Crystal record: Zn3InAlSe3S3 (P1)

This crystal was modelled from Zn3InAlSe6 (R3; itself a constructed crystal) by replacing 50% of the Se by S in an ordered pattern.

Structure relaxed by r2SCAN in our DFT code. Also run on that structure: the hybrid HSE06 (VASP). Relaxed separately: PBEsol (our DFT code).

Computing times, on virtual CPUs of a shared AMD EPYC server
Method | k-points | One run
r2SCAN (our DFT code) | 4×4×4 | 2.7 min on 1 CPU
PBEsol (our DFT code) | 4×4×4 | 83 s on 1 CPU
MN15-L (VASP) | 4×4×4 | not given
r2SCAN+D4 (our DFT code) | 4×4×4 | 87 s on 1 CPU
HSE06 (VASP) | 2×2×2 | not given
CAM-B3LYP (our DFT code) | 2×2×2 | 92 s on 1 CPU
One run is the wall time to compute the 11-atom cell from scratch, at fixed geometry with those k-points, plus any analysis of its bands, orbitals and charges, which differs between methods.

The formation energy's elemental references include the S8 molecule.

The crystal is triclinic (P1). Its primitive cell in fractional coordinates:
a, b, c = 7.448, 7.476, 7.498 Å; α, β, γ = 54.27°, 54.4°, 54.16°
Al 0.8411 0.8318 0.8289
Zn 0.3209 0.6989 0.9789
Zn 0.704 0.9796 0.3231
Zn 0.9794 0.3163 0.6975
S 0.7148 0.7087 0.7103
S 0.8754 0.1874 0.5618
S 0.1916 0.5613 0.8764
Se 0.3615 0.3622 0.3634
Se 0.0598 0.0587 0.0524
Se 0.543 0.8901 0.1901
In 0.4954 0.4921 0.5041

Property | Method and value
Band gap (eV) | r2SCAN gives 2.14, HSE06 gives 2.67, PBEsol gives 1.57
Formation energy (eV/atom) | r2SCAN gives −0.917, PBEsol gives −0.733
Volume per atom (Å³) | r2SCAN gives 23.25, PBEsol gives 22.65
Mean static permittivity | r2SCAN gives 9.1, PBEsol gives 9.9
Bulk modulus (GPa) | PBEsol gives 45

In r2SCAN the valence edge is mainly Se p. CAM-B3LYP typically makes a semiconductor's gap 2.5 eV too wide. The hybrid CAM-B3LYP in our DFT code disagrees on the band gap, giving 5.35 eV.

At 0 K, r2SCAN finds no imaginary vibration at the zone centre.